Relaxed structures from a DFT study of the aqueous cleavage of the Ge-H bond of Ge(GeH3)(OH)2-H (a cluster model of germanium) by HF; 3 further explicit waters

They can include metastable forms and fragments. Learned potentials proposed many of the starting structures.

The reactants' complex (1 F, 2 Ge, 13 H and 5 O atoms, singlet), relaxed in B3LYP-D4 in a continuum of water:
21
pbc="F F F"
O 0.781 0.578 -1.07
Ge 1.299 0.945 0.632
O 0.837 -0.543 1.611
Ge 0.097 2.885 1.49
H 2.83 0.892 0.555
F -2.255 -2.042 -0.37
O -0.006 -2.63 0.122
O 1.44 -1.871 -2.026
O -1.96 0.576 -1.078
H -1.248 -2.321 -0.151
H 0.1 -0.359 2.216
H 0.457 4.112 0.636
H -1.409 2.59 1.382
H 0.486 3.126 2.958
H -2.148 -0.347 -0.798
H 0.515 -2.494 -0.716
H 0.324 -1.905 0.721
H 1.018 -1.991 -2.89
H 1.244 -0.933 -1.766
H -0.208 0.607 -1.143
H -2.195 1.123 -0.312

The products' complex (1 F, 2 Ge, 13 H and 5 O atoms, singlet), relaxed in B3LYP-D4 in a continuum of water:
21
pbc="F F F"
O -1.749 -0.527 0.493
Ge -1.173 0.82 -0.523
O -0.14 1.932 0.406
Ge -2.893 1.886 -1.874
H 3.546 0.637 -0.477
F 0.027 -0.002 -1.626
O 1.459 -2.233 -0.803
O 0.402 -1.791 1.657
O 1.318 0.691 2.338
H -1.023 -0.997 0.974
H 0.409 1.481 1.104
H -2.186 2.911 -2.766
H -3.56 0.776 -2.694
H -3.878 2.552 -0.906
H 0.973 -1.482 -1.201
H 0.838 -2.095 0.82
H 1.115 -3.02 -1.254
H 0.334 -2.567 2.234
H 2.264 0.745 2.133
H 2.844 0.532 -0.205
H 1.072 -0.25 2.169

An intermediate (1 F, 2 Ge, 13 H and 5 O atoms, singlet), relaxed in B3LYP-D4 in a continuum of water:
21
pbc="F F F"
O 0.586 0.488 -1.788
Ge -1.125 0.936 -1.324
O -0.074 2.321 0.354
Ge -2.109 -0.278 0.545
H -1.525 2.324 -1.841
F -1.815 -0.069 -2.715
O 1.245 -1.795 1.441
O 1.686 0.878 1.791
O 1.063 -2.154 -1.265
H 0.374 -1.986 1.82
H 0.6 1.819 0.891
H -1.395 0.061 1.861
H -3.594 0.117 0.638
H -1.995 -1.782 0.245
H 0.407 3.065 -0.04
H 1.232 0.948 -1.229
H 1.145 -1.979 0.472
H 1.542 -0.093 1.647
H 2.608 1.037 1.538
H 0.88 -1.216 -1.523
H 0.264 -2.642 -1.516

An intermediate (1 F, 2 Ge, 13 H and 5 O atoms, singlet), relaxed in B3LYP-D4 in a continuum of water:
21
pbc="F F F"
O 1.12 -0.24 -0.95
Ge -0.369 0.761 -0.41
O -1.528 -0.459 -1.319
Ge -0.606 2.846 -1.633
H -1.019 0.39 0.931
F 1.059 1.684 0.818
O 1.135 -2.108 0.752
O 1.491 -0.274 2.537
O -1.29 -2.696 0.152
H 1.915 0.283 -0.755
H -1.332 -0.539 -2.266
H 0.782 3.297 -2.127
H -1.544 2.668 -2.844
H -1.182 3.93 -0.703
H 1.228 -1.418 -0.025
H 0.156 -2.41 0.653
H 1.217 -1.497 1.569
H 0.838 -0.199 3.25
H 1.341 0.522 1.954
H -1.953 -2.636 0.857
H -1.458 -1.906 -0.441
